Relaxed structures from a DFT study of these cases:
- the reaction RuCp2 → Ru(C5H5)* + C5H5* (RuCp2 = bis(cyclopentadienyl)ruthenium) on hydroxylated monoclinic ZrO2(-111), with 4.5 bridging OH per nm²
- the reaction O-H* + RuCp2 → O-Ru(C5H5)* + CpH (RuCp2 = bis(cyclopentadienyl)ruthenium) on hydroxylated monoclinic ZrO2(-111), with 4.5 bridging OH per nm²
- bis(cyclopentadienyl)ruthenium adsorbed on hydroxylated monoclinic ZrO2(-111), with 4.5 bridging OH per nm²

They can include metastable forms and reference structures, such as a clean host or a free molecule. Learned potentials proposed many of the starting structures, and made any amorphous part.

A slab (C10H22O78RuZr36), relaxed in r2SCAN+rVV10 with the first 45 atoms held:
147
Lattice="11.9703 0 0 -4.9808 11.1149 0 0 0 30" pbc="T T F"
H 0.136 2.003 6.001
H 6.455 5.707 6.001
H 0.808 9.414 6
H 7.439 2.71 6.131
H 1.79 6.416 6.131
H -3.862 10.115 6.135
O -0.314 2.757 6.399
O 6.005 6.461 6.4
O 0.357 10.167 6.4
O 7.946 3.331 6.665
O 2.297 7.037 6.664
O -3.355 10.739 6.665
O 10.665 0.424 7.316
O 5.014 4.129 7.315
O -0.636 7.834 7.316
O 4.15 0.677 7.63
O 8.146 0.699 7.563
Zr 9.684 2.355 7.648
O -1.501 4.382 7.631
O 2.496 4.404 7.561
Zr 4.033 6.059 7.648
O -3.154 8.109 7.562
O 4.819 8.087 7.63
Zr -1.617 9.764 7.648
Zr 3.741 2.632 8.046
Zr -1.91 6.337 8.046
Zr 4.411 10.042 8.046
Zr 6.226 0.108 8.101
Zr 0.575 3.813 8.1
Zr 6.894 7.518 8.101
O 1.75 2.014 8.175
O 8.07 5.719 8.178
O 2.42 9.424 8.178
Zr 0.501 0.4 8.405
Zr 6.821 4.106 8.405
Zr 1.17 7.811 8.405
O 5.89 2.14 8.743
O 0.24 5.845 8.743
O 6.559 9.55 8.743
O -0.659 2.231 9.026
O 5.661 5.936 9.027
O 0.01 9.641 9.027
O 8.57 3.07 9.241
O 2.919 6.775 9.241
O -2.731 10.48 9.24
O 3.797 3.009 9.987
O -1.854 6.718 9.99
O 4.469 10.439 9.996
O 6.692 0.194 10.319
O 1.036 3.902 10.307
O 7.352 7.598 10.327
O 0.24 0.313 10.544
O 6.57 4.021 10.543
O 0.913 7.73 10.547
Zr 5.567 2.025 10.847
Zr -0.089 5.736 10.845
Zr 6.21 9.455 10.889
O 4.246 0.464 11.014
O -1.414 4.175 11.006
O 4.913 7.879 11.023
Zr -0.271 2.333 11.124
Zr 6.044 6.043 11.165
Zr 0.392 9.758 11.168
Zr 8.616 3.559 11.264
Zr 2.966 7.267 11.258
Zr -2.678 10.952 11.258
O 4.087 5.438 11.403
O -1.553 9.125 11.419
O 9.752 1.748 11.452
Zr 8.458 0.15 11.611
Zr 2.787 3.865 11.581
Zr -2.88 7.556 11.589
O 1.785 1.867 11.865
O 8.099 5.566 11.91
O 2.444 9.303 11.897
O 7.301 1.99 12.112
O 1.653 5.699 12.102
O -3.995 9.389 12.111
O 4.586 2.914 12.443
O -1.112 6.578 12.449
O 5.21 10.319 12.491
O -0.172 2.922 13.116
O 6.097 6.494 13.186
O 0.449 10.28 13.197
O 3.319 7.378 13.378
O -2.331 11.04 13.38
O 8.897 3.67 13.466
O 8.118 0.067 13.749
O 2.432 3.748 13.685
O -3.209 7.432 13.707
Zr 1.527 1.758 14.002
Zr 2.186 9.194 14.035
Zr 7.825 5.504 14.083
O 0.256 0.18 14.264
Zr 7.804 2.051 14.32
Zr 2.125 5.816 14.309
O 0.927 7.605 14.283
Zr -3.563 9.479 14.316
Zr 4.5 3.29 14.407
Zr -1.066 6.96 14.39
Zr 5.258 10.72 14.55
O 6.566 3.877 14.627
Zr -1.212 3.597 14.662
O 4.157 5.263 14.722
O 6.483 8.871 14.721
O 9.858 1.659 14.822
O 0.198 5.214 14.788
Zr 4.969 7.286 14.751
O -1.465 8.918 14.773
Zr -0.701 10.921 14.784
O 5.83 1.506 14.945
O 3.296 1.712 15.057
O -2.318 5.416 15.129
O 3.973 9.153 15.092
O 0.398 2.602 15.689
O 6.669 6.348 15.77
O 1.053 9.991 15.772
O 3.026 6.84 16.036
O -2.644 10.524 16.017
H 0.055 1.931 16.323
O 8.054 2.654 16.319
H 6.456 5.559 16.293
H 1.557 10.66 16.253
H 1.869 0.156 16.406
H 2.587 7.585 16.463
Ru 6.05 2.953 16.671
H 8.595 2.114 16.938
H 5.976 9.633 16.901
H 3.148 3.603 16.957
C 5.652 10.623 17.196
C 4.086 3.424 17.465
H 3.459 10.346 17.453
C 4.336 10.961 17.608
H 0.613 0.459 17.741
C 11.503 0.514 17.712
H 4.942 5.47 17.671
H 4.064 1.212 17.796
C 5.033 4.414 17.881
C 4.547 2.166 17.957
C 9.381 1.05 18.327
C 10.732 1.464 18.385
C 6.065 3.78 18.636
C 5.759 2.373 18.685
H 8.557 1.541 18.829
H -0.866 2.346 18.889
H 6.916 4.269 19.083
H 6.332 1.605 19.18

A slab (H12O78Zr36), relaxed in r2SCAN+rVV10 with the first 45 atoms held:
126
Lattice="11.9703 0 0 -4.9808 11.1149 0 0 0 30" pbc="T T F"
H 0.136 2.003 6.001
H 6.455 5.707 6.001
H 0.808 9.414 6
H 7.439 2.71 6.131
H 1.79 6.416 6.131
H -3.862 10.115 6.135
O -0.314 2.757 6.399
O 6.005 6.461 6.4
O 0.357 10.167 6.4
O 7.946 3.331 6.665
O 2.297 7.037 6.664
O -3.355 10.739 6.665
O 10.665 0.424 7.316
O 5.014 4.129 7.315
O -0.636 7.834 7.316
O 4.15 0.677 7.63
O 8.146 0.699 7.563
Zr 9.684 2.355 7.648
O -1.501 4.382 7.631
O 2.496 4.404 7.561
Zr 4.033 6.059 7.648
O -3.154 8.109 7.562
O 4.819 8.087 7.63
Zr -1.617 9.764 7.648
Zr 3.741 2.632 8.046
Zr -1.91 6.337 8.046
Zr 4.411 10.042 8.046
Zr 6.226 0.108 8.101
Zr 0.575 3.813 8.1
Zr 6.894 7.518 8.101
O 1.75 2.014 8.175
O 8.07 5.719 8.178
O 2.42 9.424 8.178
Zr 0.501 0.4 8.405
Zr 6.821 4.106 8.405
Zr 1.17 7.811 8.405
O 5.89 2.14 8.743
O 0.24 5.845 8.743
O 6.559 9.55 8.743
O -0.659 2.231 9.026
O 5.661 5.936 9.027
O 0.01 9.641 9.027
O 8.57 3.07 9.241
O 2.919 6.775 9.241
O -2.731 10.48 9.24
O 3.796 3.014 9.986
O -1.854 6.716 9.989
O 4.466 10.42 9.99
O 6.686 0.194 10.317
O 1.035 3.902 10.318
O 7.355 7.605 10.319
O 0.241 0.314 10.546
O 6.561 4.019 10.546
O 0.912 7.726 10.545
Zr 5.562 2.03 10.843
Zr -0.088 5.735 10.843
Zr 6.231 9.441 10.846
O 4.245 0.465 11.011
O -1.404 4.169 11.018
O 4.916 7.874 11.017
Zr -0.284 2.339 11.171
Zr 6.037 6.044 11.17
Zr 0.387 9.751 11.169
Zr 8.619 3.553 11.264
Zr 2.968 7.263 11.263
Zr -2.682 10.966 11.262
O 9.742 1.724 11.417
O 4.089 5.434 11.419
O -1.56 9.136 11.419
Zr 8.425 0.158 11.588
Zr 2.772 3.867 11.584
Zr -2.876 7.57 11.587
O 1.776 1.873 11.885
O 8.099 5.577 11.886
O 2.445 9.284 11.889
O 7.302 1.992 12.112
O 1.648 5.705 12.118
O -3.998 9.404 12.114
O 4.536 2.888 12.432
O -1.099 6.597 12.439
O 5.212 10.292 12.444
O -0.23 2.828 13.198
O 6.095 6.533 13.195
O 0.448 10.244 13.19
O 8.989 3.653 13.399
O 3.328 7.369 13.401
O -2.3 11.068 13.398
O 8.096 0.044 13.692
O 2.439 3.754 13.685
O -3.202 7.455 13.689
Zr 1.523 1.781 14.026
Zr 7.845 5.478 14.025
Zr 2.197 9.202 14.031
O 0.274 0.172 14.262
Zr 7.761 2.075 14.34
O 6.589 3.875 14.278
Zr 2.123 5.79 14.333
O 0.948 7.587 14.343
Zr -3.526 9.491 14.336
Zr 4.595 3.258 14.369
Zr -1.051 6.953 14.378
Zr 5.275 10.666 14.384
O 5.821 1.475 14.8
O 9.842 1.509 14.792
Zr -1.353 3.533 14.79
O 4.189 5.219 14.774
Zr 4.977 7.244 14.789
O -1.459 8.909 14.823
Zr -0.676 10.974 14.778
O 0.193 5.188 14.864
O 6.524 8.899 14.875
O 3.314 1.779 15.123
O -2.327 5.463 15.117
O 4.004 9.161 15.107
O 0.389 2.558 15.766
O 6.714 6.266 15.764
O 1.02 9.982 15.771
O 8.657 3.132 16.033
O -2.635 10.556 16.033
O 3.061 6.831 16.051
H 0.9 3.182 16.293
H 7.222 6.893 16.29
H 0.692 9.219 16.258
H 1.896 0.196 16.43
H 8.203 3.881 16.435
H 2.663 7.605 16.463

A slab (C5H16O78RuZr36), relaxed in r2SCAN+rVV10 with the first 45 atoms held:
136
Lattice="11.9703 0 0 -4.9808 11.1149 0 0 0 30" pbc="T T F"
H 0.136 2.003 6.001
H 6.455 5.707 6.001
H 0.808 9.414 6
H 7.439 2.71 6.131
H 1.79 6.416 6.131
H -3.862 10.115 6.135
O -0.314 2.757 6.399
O 6.005 6.461 6.4
O 0.357 10.167 6.4
O 7.946 3.331 6.665
O 2.297 7.037 6.664
O -3.355 10.739 6.665
O 10.665 0.424 7.316
O 5.014 4.129 7.315
O -0.636 7.834 7.316
O 4.15 0.677 7.63
O 8.146 0.699 7.563
Zr 9.684 2.355 7.648
O -1.501 4.382 7.631
O 2.496 4.404 7.561
Zr 4.033 6.059 7.648
O -3.154 8.109 7.562
O 4.819 8.087 7.63
Zr -1.617 9.764 7.648
Zr 3.741 2.632 8.046
Zr -1.91 6.337 8.046
Zr 4.411 10.042 8.046
Zr 6.226 0.108 8.101
Zr 0.575 3.813 8.1
Zr 6.894 7.518 8.101
O 1.75 2.014 8.175
O 8.07 5.719 8.178
O 2.42 9.424 8.178
Zr 0.501 0.4 8.405
Zr 6.821 4.106 8.405
Zr 1.17 7.811 8.405
O 5.89 2.14 8.743
O 0.24 5.845 8.743
O 6.559 9.55 8.743
O -0.659 2.231 9.026
O 5.661 5.936 9.027
O 0.01 9.641 9.027
O 8.57 3.07 9.241
O 2.919 6.775 9.241
O -2.731 10.48 9.24
O 3.797 3.016 9.986
O -1.853 6.719 9.987
O 4.468 10.424 9.989
O 6.686 0.196 10.318
O 1.034 3.899 10.315
O 7.355 7.606 10.318
O 0.243 0.316 10.546
O 6.561 4.02 10.546
O 0.912 7.725 10.547
Zr 5.563 2.03 10.844
Zr -0.088 5.734 10.841
Zr 6.231 9.442 10.845
O 4.245 0.465 11.005
O -1.404 4.168 11.01
O 4.915 7.874 11.011
Zr -0.284 2.34 11.171
Zr 6.036 6.045 11.169
Zr 0.388 9.75 11.169
Zr 8.619 3.555 11.263
Zr 2.968 7.265 11.266
Zr -2.679 10.968 11.263
O 9.744 1.726 11.422
O 4.091 5.433 11.423
O -1.558 9.136 11.425
Zr 8.425 0.16 11.587
Zr 2.774 3.865 11.582
Zr -2.877 7.569 11.583
O 1.776 1.876 11.887
O 8.096 5.578 11.885
O 2.448 9.287 11.889
O 7.302 1.996 12.112
O 1.65 5.697 12.109
O -3.997 9.407 12.111
O 4.535 2.885 12.434
O -1.114 6.578 12.437
O 5.213 10.292 12.442
O -0.225 2.845 13.199
O 6.098 6.545 13.195
O 0.447 10.26 13.184
O 8.994 3.658 13.4
O 3.344 7.366 13.399
O -2.298 11.076 13.404
O 8.104 0.053 13.688
O 2.445 3.756 13.69
O -3.205 7.458 13.687
Zr 1.531 1.782 14.026
Zr 7.849 5.485 14.024
Zr 2.189 9.209 14.033
O 0.939 7.586 14.229
O 0.271 0.182 14.254
Zr 7.76 2.082 14.337
O 6.589 3.888 14.265
Zr 2.119 5.791 14.325
Zr -3.532 9.497 14.32
Zr 4.597 3.26 14.372
Zr -1.045 6.969 14.369
Zr 5.272 10.67 14.382
O 5.826 1.502 14.817
O 9.843 1.516 14.805
Zr -1.353 3.535 14.789
O 4.193 5.224 14.794
Zr 4.971 7.245 14.781
O -1.468 8.922 14.798
Zr -0.662 10.957 14.794
O 0.201 5.209 14.903
O 6.524 8.905 14.876
O 3.319 1.77 15.132
O -2.319 5.471 15.12
O 4.006 9.163 15.107
O 1.082 10.02 15.727
O 0.395 2.566 15.77
O 6.719 6.275 15.768
O 8.648 3.144 16.035
O 2.99 6.822 16.047
O -2.674 10.534 16.051
H 0.91 3.218 16.258
H 7.226 6.937 16.25
H 1.846 0.178 16.426
H 8.192 3.9 16.423
H 2.518 7.564 16.456
H -0.203 6.559 17.241
Ru 0.771 9.233 17.407
H -1.945 8.646 17.609
C -0.096 7.393 17.925
C -1.023 8.464 18.143
H 1.931 7.012 18.797
C 1.036 7.615 18.779
C -0.454 9.332 19.137
C 0.806 8.8 19.531
H -0.889 10.257 19.484
H 1.498 9.254 20.223

A slab (C5H16O78RuZr36), relaxed in r2SCAN+rVV10 with the first 45 atoms held:
136
Lattice="11.9703 0 0 -4.9808 11.1149 0 0 0 30" pbc="T T F"
H 0.136 2.003 6.001
H 6.455 5.707 6.001
H 0.808 9.414 6
H 7.439 2.71 6.131
H 1.79 6.416 6.131
H -3.862 10.115 6.135
O -0.314 2.757 6.399
O 6.005 6.461 6.4
O 0.357 10.167 6.4
O 7.946 3.331 6.665
O 2.297 7.037 6.664
O -3.355 10.739 6.665
O 10.665 0.424 7.316
O 5.014 4.129 7.315
O -0.636 7.834 7.316
O 4.15 0.677 7.63
O 8.146 0.699 7.563
Zr 9.684 2.355 7.648
O -1.501 4.382 7.631
O 2.496 4.404 7.561
Zr 4.033 6.059 7.648
O -3.154 8.109 7.562
O 4.819 8.087 7.63
Zr -1.617 9.764 7.648
Zr 3.741 2.632 8.046
Zr -1.91 6.337 8.046
Zr 4.411 10.042 8.046
Zr 6.226 0.108 8.101
Zr 0.575 3.813 8.1
Zr 6.894 7.518 8.101
O 1.75 2.014 8.175
O 8.07 5.719 8.178
O 2.42 9.424 8.178
Zr 0.501 0.4 8.405
Zr 6.821 4.106 8.405
Zr 1.17 7.811 8.405
O 5.89 2.14 8.743
O 0.24 5.845 8.743
O 6.559 9.55 8.743
O -0.659 2.231 9.026
O 5.661 5.936 9.027
O 0.01 9.641 9.027
O 8.57 3.07 9.241
O 2.919 6.775 9.241
O -2.731 10.48 9.24
O 3.797 3.025 9.984
O -1.858 6.712 9.992
O 4.469 10.418 9.988
O 6.687 0.195 10.309
O 1.034 3.902 10.322
O 7.358 7.602 10.323
O 0.244 0.31 10.549
O 6.564 4.024 10.548
O 0.913 7.724 10.545
Zr 5.56 2.028 10.84
Zr -0.091 5.737 10.848
Zr 6.238 9.437 10.846
O 4.242 0.468 10.996
O -1.404 4.166 11.027
O 4.914 7.876 11.022
Zr -0.283 2.334 11.17
Zr 6.034 6.048 11.167
Zr 0.393 9.75 11.159
Zr 8.619 3.549 11.264
Zr 2.963 7.275 11.273
Zr -2.677 10.962 11.267
O 9.74 1.721 11.414
O 4.085 5.44 11.429
O -1.558 9.134 11.417
Zr 8.421 0.15 11.58
Zr 2.771 3.871 11.581
Zr -2.861 7.566 11.598
O 1.784 1.872 11.883
O 8.096 5.58 11.902
O 2.443 9.291 11.891
O 7.297 1.989 12.106
O 1.641 5.711 12.133
O -3.995 9.391 12.123
O 4.532 2.886 12.428
O -1.08 6.605 12.442
O 5.215 10.289 12.439
O -0.231 2.796 13.197
O 6.086 6.545 13.196
O 0.44 10.271 13.154
O 8.983 3.636 13.4
O 3.274 7.364 13.421
O -2.3 11.057 13.406
O 8.107 0.056 13.687
O 2.436 3.749 13.687
O -3.174 7.461 13.728
Zr 1.539 1.767 14.02
Zr 7.812 5.474 14.025
Zr 2.162 9.267 14.085
O 0.278 0.165 14.259
Zr 7.766 2.075 14.333
O 6.584 3.887 14.282
Zr 2.13 5.782 14.335
Zr -3.525 9.504 14.344
Zr 4.587 3.258 14.362
Zr -1.106 6.863 14.424
Zr 5.281 10.658 14.376
O 0.915 7.609 14.517
O 5.822 1.516 14.786
O 9.852 1.495 14.801
Zr -1.355 3.49 14.786
O 0.17 5.141 14.82
O 4.183 5.219 14.756
Zr 4.953 7.251 14.789
Zr -0.608 10.995 14.795
O -1.363 8.893 14.851
O 6.536 8.904 14.876
O 3.318 1.783 15.139
O -2.376 5.405 15.144
O 4.012 9.164 15.106
O 1.042 10.052 15.649
O 0.396 2.53 15.771
O 6.69 6.281 15.771
O 8.638 3.087 16.048
O -2.666 10.526 16.043
O 3.083 6.806 16.057
H 0.916 3.157 16.285
H 7.195 6.942 16.257
H 1.852 0.167 16.422
H 8.183 3.847 16.428
H 2.598 7.557 16.429
Ru 0.077 8.398 16.435
H -1.645 6.218 17.448
H 1.037 5.964 17.628
C -0.948 6.992 17.734
C 0.468 6.851 17.862
H -2.241 8.81 18.021
C -1.268 8.345 18.087
C 1.025 8.088 18.324
C -0.067 9.015 18.459
H 2.061 8.271 18.567
H 0.01 10.052 18.749

A slab (H12O78Zr36), relaxed in r2SCAN+rVV10 with the first 45 atoms held:
126
Lattice="11.9703 0 0 -4.9808 11.1149 0 0 0 30" pbc="T T F"
H 0.136 2.003 6.001
H 6.455 5.707 6.001
H 0.808 9.414 6
H 7.439 2.711 6.131
H 1.79 6.416 6.131
H -3.862 10.115 6.135
O -0.314 2.757 6.399
O 6.005 6.461 6.4
O 0.357 10.167 6.4
O 7.946 3.331 6.665
O 2.297 7.037 6.664
O -3.355 10.739 6.665
O 10.665 0.424 7.316
O 5.014 4.129 7.315
O -0.636 7.834 7.316
O 4.149 0.677 7.63
O 8.146 0.699 7.563
Zr 9.684 2.355 7.648
O -1.501 4.382 7.631
O 2.496 4.404 7.561
Zr 4.033 6.059 7.648
O -3.155 8.109 7.562
O 4.819 8.087 7.63
Zr -1.617 9.764 7.648
Zr 3.741 2.632 8.046
Zr -1.91 6.337 8.046
Zr 4.411 10.042 8.046
Zr 6.226 0.108 8.101
Zr 0.575 3.813 8.1
Zr 6.894 7.518 8.101
O 1.751 2.014 8.175
O 8.07 5.719 8.178
O 2.42 9.424 8.178
Zr 0.501 0.4 8.405
Zr 6.821 4.106 8.405
Zr 1.17 7.811 8.405
O 5.89 2.14 8.743
O 0.24 5.845 8.743
O 6.559 9.55 8.743
O -0.659 2.231 9.026
O 5.661 5.936 9.027
O 0.01 9.641 9.027
O 8.57 3.07 9.241
O 2.919 6.775 9.241
O -2.731 10.48 9.241
O 3.787 2.992 9.991
O -1.843 6.708 9.982
O 4.469 10.42 9.99
O 6.678 0.199 10.328
O 1.035 3.891 10.323
O 7.349 7.608 10.308
O 0.251 0.317 10.546
O 6.553 4.013 10.539
O 0.907 7.725 10.549
Zr 5.562 2.037 10.846
Zr 6.213 9.444 10.834
Zr -0.083 5.732 10.853
O -1.399 4.168 11.023
O 4.915 7.876 11.02
O 4.25 0.461 11.058
Zr -0.281 2.335 11.179
Zr 6.029 6.039 11.165
Zr 0.395 9.746 11.203
Zr 8.62 3.554 11.256
Zr 2.962 7.262 11.259
Zr -2.666 10.976 11.273
O 9.742 1.727 11.408
O 4.083 5.429 11.406
O -1.572 9.138 11.436
Zr -2.87 7.546 11.54
Zr 8.426 0.163 11.591
Zr 2.77 3.863 11.593
O 1.776 1.858 11.916
O 8.087 5.568 11.858
O 2.472 9.286 11.861
O 7.306 2 12.112
O 1.644 5.704 12.108
O -4.005 9.407 12.099
O 4.54 2.904 12.434
O -1.112 6.598 12.442
O 5.252 10.328 12.452
O -0.243 2.798 13.213
O 6.08 6.519 13.187
O 0.441 10.142 13.226
O 8.994 3.667 13.391
O 3.322 7.356 13.394
O -2.343 11.051 13.499
O -3.222 7.428 13.613
O 8.097 0.044 13.675
O 2.423 3.775 13.68
Zr 7.831 5.472 14.009
Zr 2.204 9.178 14.016
Zr 1.51 1.776 14.07
Zr -3.585 9.426 14.185
Zr 7.776 2.087 14.321
O 6.586 3.883 14.255
Zr 2.074 5.797 14.332
O 0.892 7.587 14.263
Zr 4.582 3.287 14.375
Zr -1.098 7.01 14.39
Zr 5.273 10.669 14.403
O 0.303 0.134 14.46
O 5.84 1.519 14.827
O 9.827 1.515 14.79
Zr -1.355 3.567 14.796
O 0.14 5.22 14.848
O 4.168 5.232 14.807
Zr 4.958 7.235 14.783
O 6.505 8.85 14.824
Zr -0.599 11.049 14.903
O -1.72 8.934 15.004
O 3.3 1.819 15.091
O -2.351 5.501 15.113
O 4.017 9.168 15.112
O 1.183 9.951 15.713
O 0.362 2.607 15.763
O 6.705 6.257 15.754
O 8.666 3.161 16.021
O 2.959 6.859 16.022
H 7.22 6.882 16.274
H 0.871 3.083 16.425
H 8.211 3.909 16.425
H 2.503 7.61 16.419
H 1.556 10.348 16.503
O -1.181 10.94 16.803
H -1.127 10.081 17.228

A slab (C5H16O78RuZr36), relaxed in r2SCAN+rVV10 with the first 45 atoms held:
136
Lattice="11.9703 0 0 -4.9808 11.1149 0 0 0 30" pbc="T T F"
H 0.136 2.003 6.001
H 6.455 5.707 6.001
H 0.808 9.414 6
H 7.439 2.711 6.131
H 1.79 6.416 6.131
H -3.862 10.115 6.135
O -0.314 2.757 6.399
O 6.005 6.461 6.4
O 0.357 10.167 6.4
O 7.946 3.331 6.665
O 2.297 7.037 6.664
O -3.355 10.739 6.665
O 10.665 0.424 7.316
O 5.014 4.129 7.315
O -0.636 7.834 7.316
O 4.149 0.677 7.63
O 8.146 0.699 7.563
Zr 9.684 2.355 7.648
O -1.501 4.382 7.631
O 2.496 4.404 7.561
Zr 4.033 6.059 7.648
O -3.155 8.109 7.562
O 4.819 8.087 7.63
Zr -1.617 9.764 7.648
Zr 3.741 2.632 8.046
Zr -1.91 6.337 8.046
Zr 4.411 10.042 8.046
Zr 6.226 0.108 8.101
Zr 0.575 3.813 8.1
Zr 6.894 7.518 8.101
O 1.751 2.014 8.175
O 8.07 5.719 8.178
O 2.42 9.424 8.178
Zr 0.501 0.4 8.405
Zr 6.821 4.106 8.405
Zr 1.17 7.811 8.405
O 5.89 2.14 8.743
O 0.24 5.845 8.743
O 6.559 9.55 8.743
O -0.659 2.231 9.026
O 5.661 5.936 9.027
O 0.01 9.641 9.027
O 8.57 3.07 9.241
O 2.919 6.775 9.241
O -2.731 10.48 9.241
O 3.787 3.001 9.993
O -1.84 6.712 9.981
O 4.473 10.428 9.989
O 6.679 0.206 10.33
O 1.037 3.892 10.325
O 7.351 7.608 10.304
O 0.254 0.322 10.544
O 6.555 4.013 10.543
O 0.907 7.72 10.551
Zr 6.21 9.447 10.831
Zr 5.551 2.042 10.866
Zr -0.079 5.729 10.854
O 4.247 0.457 11.046
O -1.402 4.17 11.026
O 4.918 7.878 11.017
Zr -0.28 2.34 11.173
Zr 6.033 6.04 11.161
Zr 0.406 9.744 11.19
Zr 8.617 3.548 11.259
Zr 2.965 7.26 11.256
Zr -2.664 10.982 11.272
O 9.739 1.732 11.407
O 4.092 5.428 11.418
O -1.572 9.142 11.448
Zr -2.868 7.552 11.535
Zr 8.422 0.166 11.591
Zr 2.784 3.853 11.607
O 2.498 9.285 11.837
O 1.77 1.871 11.921
O 8.092 5.569 11.86
O 7.3 1.999 12.131
O 1.65 5.695 12.11
O -4.016 9.407 12.094
O -1.121 6.593 12.439
O 4.524 2.871 12.456
O 5.268 10.349 12.455
O -0.245 2.794 13.213
O 6.09 6.538 13.179
O 0.488 10.138 13.19
O 8.986 3.66 13.403
O 3.312 7.37 13.39
O -2.398 11.064 13.483
O -3.214 7.44 13.616
O 8.102 0.052 13.677
O 2.425 3.774 13.715
Zr 7.828 5.48 14.001
Zr 2.209 9.174 14.013
Zr 1.498 1.795 14.073
O 6.579 3.891 14.24
O 0.875 7.576 14.231
Zr -3.604 9.441 14.171
Zr 7.758 2.083 14.348
Zr 2.053 5.809 14.331
Zr 4.57 3.353 14.431
Zr -1.11 7.009 14.382
Zr 5.264 10.679 14.406
O 0.303 0.154 14.579
O 9.81 1.518 14.837
Zr -1.368 3.582 14.79
O 0.109 5.211 14.792
O 4.163 5.293 14.79
Zr 4.956 7.263 14.76
O 6.498 8.86 14.801
O 5.813 1.515 14.913
Zr -0.617 10.924 14.905
O -1.733 8.974 15.006
O 3.287 1.777 15.126
O -2.369 5.516 15.119
O 4.03 9.174 15.101
O 6.706 6.283 15.748
O 1.218 9.898 15.673
O 0.343 2.649 15.787
O 8.652 3.184 16.036
O 2.919 6.88 16.021
H 7.229 6.906 16.263
H 0.129 1.902 16.356
H 8.204 3.951 16.413
H 2.455 7.622 16.425
H 1.169 10.091 16.614
Ru 4.611 1.969 16.849
O -0.796 11.084 16.809
H 5.844 4.661 16.997
H 3.206 4.429 17.419
C 5.364 3.877 17.566
C 3.96 3.755 17.802
H 7.071 2.576 18.234
C 6.012 2.79 18.25
C 3.73 2.611 18.648
C 5.016 2.036 18.93
H 2.778 2.273 19.024
H 5.187 1.12 19.475
